Relaxed point defects in Na5AuO3 (Ibam)

Each is one defect in a periodic cell, named by the atoms that it adds and removes. Nearby atoms may have rearranged, and its site needn't be the most stable one. Unless it was free, the lattice is the bulk crystal's, which may come from another functional.

Au in place of one O atom (Au9Na40O23, charge +2, atomic moments summing to 0.7 μB), relaxed in r2SCAN:
72
Lattice="2.7269 -5.4266 8.9026 -2.7269 -5.4266 -8.9026 10.9075 0 0" pbc="T T T"
Na 0.173 -5.6 -7.304
Na 5.421 -5.521 -7.328
Au 8.272 -5.379 -6.053
O 6.783 -3.94 -6.085
O -1.229 -6.862 -5.891
O 4.193 -6.894 -5.937
Au 2.769 -5.431 -5.939
O 1.324 -3.985 -5.937
Na 2.745 -8.026 -4.504
Na 8.191 -7.992 -4.511
Na 5.486 -5.398 -4.462
Na 2.755 -2.802 -4.456
Na 0.028 -5.402 -4.421
Na 8.192 -2.824 -4.427
O 1.359 -6.853 -2.976
O 6.736 -6.84 -3.022
Au 2.783 -5.381 -2.974
Au 8.191 -5.394 -3.019
O 4.218 -3.946 -2.982
O 9.641 -3.963 -2.947
Na 0.158 -8.169 -1.647
Na 3.032 -7.891 -1.64
Na 8.258 -7.892 -1.631
Na 0.062 -5.407 -1.466
Na 5.494 -5.423 -1.475
Na 8.049 -2.84 -1.46
Na 5.655 -8.278 -1.439
Na 2.562 -2.839 -1.426
Na -0.124 -2.588 -1.438
Na 5.329 -2.618 -1.448
O 7.187 -9.294 -0.006
O 9.905 -7.094 0.002
O 4.317 -7.03 0.013
Na 2.774 -5.39 0.019
Na 8.298 -5.435 -0.021
O 1.069 -3.932 0.01
O 6.612 -3.935 -0.011
O 3.873 -1.518 0
O 9.318 -1.399 0
Au 0.426 -0.115 -0.02
Na 5.566 -0.025 -0.013
Na 9.365 -9.319 0.103
Na 5.648 -8.298 1.44
Na 2.563 -2.833 1.429
Na 5.331 -2.622 1.438
Na 10.788 -2.565 1.445
Na 5.497 -5.426 1.458
Na 10.959 -5.383 1.49
Na 8.054 -2.853 1.456
Na 11.095 -8.131 1.647
Na 8.235 -7.847 1.613
Na 3.044 -7.884 1.674
O 1.353 -6.86 3.025
O 6.735 -6.825 2.991
Au 2.768 -5.383 3.025
Au 8.2 -5.382 2.972
O 9.651 -3.95 2.955
O 4.191 -3.941 2.961
Na 5.479 -5.4 4.429
Na 10.952 -5.4 4.445
Na 2.751 -2.803 4.428
Na 2.75 -8.019 4.528
Na 8.189 -7.991 4.485
Na 8.2 -2.807 4.458
O 4.227 -6.872 5.9
O 9.661 -6.878 5.923
Au 8.235 -5.416 5.937
O 6.781 -3.977 5.949
Au 2.819 -5.389 6.031
O 12.24 -3.947 6.007
Na 5.63 -5.598 7.304
Na 10.922 -5.49 7.316

Au in place of one Na atom (Au9Na39O24, charge +2), loosely relaxed in r2SCAN:
72
Lattice="2.7269 -5.4266 8.9026 -2.7269 -5.4266 -8.9026 10.9075 0 0" pbc="T T T"
Au 6.174 -5.211 -7.624
Na 0.109 -5.387 -7.442
O 6.593 -3.999 -5.953
O 4.028 -6.966 -5.851
O -1.402 -6.839 -5.945
Au 2.671 -5.466 -5.9
Au 8.064 -5.468 -5.885
O 1.284 -3.959 -5.908
Na 5.279 -5.469 -4.472
Na 8.151 -2.758 -4.478
Na 2.659 -8.086 -4.386
Na 8.127 -8.088 -4.434
Na 0.038 -5.394 -4.421
Na 2.683 -2.852 -4.399
O 6.76 -6.891 -2.962
Au 8.149 -5.414 -3.036
O 9.555 -3.948 -3.026
O 1.25 -6.885 -2.943
Au 2.69 -5.438 -2.911
O 4.131 -3.988 -2.924
Na -0.168 -2.647 -1.59
Na 0.187 -8.299 -1.45
Na 5.588 -8.256 -1.51
Na 8.411 -8.021 -1.454
Na -0.003 -5.458 -1.464
Na 5.463 -5.417 -1.456
Na 7.946 -2.815 -1.498
Na 2.917 -8.011 -1.418
Na 2.538 -2.812 -1.426
Na 5.223 -2.614 -1.421
Na 0.378 -0.231 -0.174
O 1.708 -9.346 0.009
O 4.487 -6.989 0.02
O 9.793 -6.923 -0.023
Na 2.751 -5.397 0.016
Na 8.219 -5.33 0.022
O 6.557 -3.856 -0.011
O 0.982 -3.847 -0.021
O 3.807 -1.518 0.029
O 9.138 -1.328 -0.017
Na 5.714 -0.249 0.124
O 7.449 -9.597 0.19
Na 11.119 -8.252 1.336
Na 2.942 -8.014 1.442
Na 10.89 -5.423 1.443
Na 2.501 -2.813 1.446
Na 5.64 -8.323 1.55
Na 8.352 -7.836 1.505
Na 5.482 -5.449 1.474
Na 5.214 -2.661 1.504
Na 7.903 -2.717 1.498
Na 10.669 -2.63 1.458
O 1.22 -6.898 2.922
Au 2.665 -5.445 2.931
O 9.566 -3.938 2.935
O 6.739 -6.883 3.01
Au 8.149 -5.401 2.978
O 4.095 -4.005 2.973
Na 2.707 -7.996 4.386
Na 10.879 -5.416 4.37
Na 2.695 -2.805 4.444
Na 8.126 -2.822 4.434
Na 8.09 -8.012 4.542
Na 5.426 -5.444 4.457
O 9.624 -6.873 5.914
Au 2.697 -5.416 5.909
O 12.17 -3.961 5.877
O 4.126 -6.868 5.968
Au 8.214 -5.4 5.971
O 6.774 -3.964 5.955
Na 10.951 -5.416 7.248
Na 5.604 -5.394 7.443

Au in place of one Na atom (Au9Na39O24, charge +1, atomic moments summing to 0.9 μB), loosely relaxed in r2SCAN:
72
Lattice="2.7269 -5.4266 8.9026 -2.7269 -5.4266 -8.9026 10.9075 0 0" pbc="T T T"
Au 6.088 -5.245 -7.677
Na 0.094 -5.393 -7.435
O 6.633 -3.988 -5.982
O -1.31 -6.858 -5.929
Au 2.676 -5.468 -5.893
Au 8.178 -5.435 -5.899
O 1.285 -3.958 -5.908
O 4.015 -6.989 -5.828
Na 5.341 -5.472 -4.531
Na 8.151 -2.806 -4.481
Na 2.664 -8.091 -4.368
Na 8.149 -8.049 -4.445
Na 0.015 -5.408 -4.419
Na 2.688 -2.84 -4.419
O 6.747 -6.9 -2.964
Au 8.146 -5.42 -2.98
O 9.566 -3.954 -2.991
O 1.268 -6.878 -2.934
Au 2.705 -5.426 -2.92
O 4.143 -3.978 -2.949
Na 8.421 -7.999 -1.466
Na -0.003 -5.44 -1.462
Na 5.466 -5.434 -1.469
Na 7.937 -2.831 -1.494
Na -0.196 -2.634 -1.537
Na 0.196 -8.278 -1.44
Na 5.636 -8.286 -1.45
Na 2.935 -8.017 -1.417
Na 2.537 -2.81 -1.428
Na 5.231 -2.623 -1.421
Na 0.307 -0.184 -0.154
O 9.152 -1.41 -0.069
O 1.7 -9.343 0.002
O 4.45 -6.97 0.02
O 9.82 -6.914 -0.012
Na 2.739 -5.403 0.013
Na 8.212 -5.337 0.014
O 1.005 -3.852 -0.005
O 6.536 -3.867 0.008
O 3.815 -1.513 0.024
O 7.279 -9.424 0.055
Na 5.702 -0.21 0.125
Na 11.092 -8.282 1.368
Na 2.923 -8.021 1.449
Na 2.518 -2.811 1.447
Na 5.639 -8.319 1.515
Na 8.341 -7.873 1.465
Na 5.466 -5.446 1.466
Na 10.896 -5.429 1.451
Na 5.217 -2.659 1.508
Na 7.906 -2.708 1.498
Na 10.67 -2.606 1.459
O 1.228 -6.904 2.941
Au 2.676 -5.454 2.942
O 9.576 -3.938 2.946
O 6.73 -6.878 2.995
Au 8.152 -5.403 2.967
O 4.104 -4.007 2.984
Na 2.701 -8.014 4.418
Na 10.876 -5.422 4.384
Na 2.706 -2.802 4.445
Na 8.111 -8.021 4.504
Na 5.424 -5.445 4.457
Na 8.135 -2.829 4.466
O 9.622 -6.884 5.907
Au 2.701 -5.417 5.914
O 12.178 -3.96 5.878
O 4.13 -6.872 5.97
Au 8.195 -5.429 5.965
O 6.764 -3.98 5.963
Na 10.927 -5.395 7.28
Na 5.589 -5.394 7.456
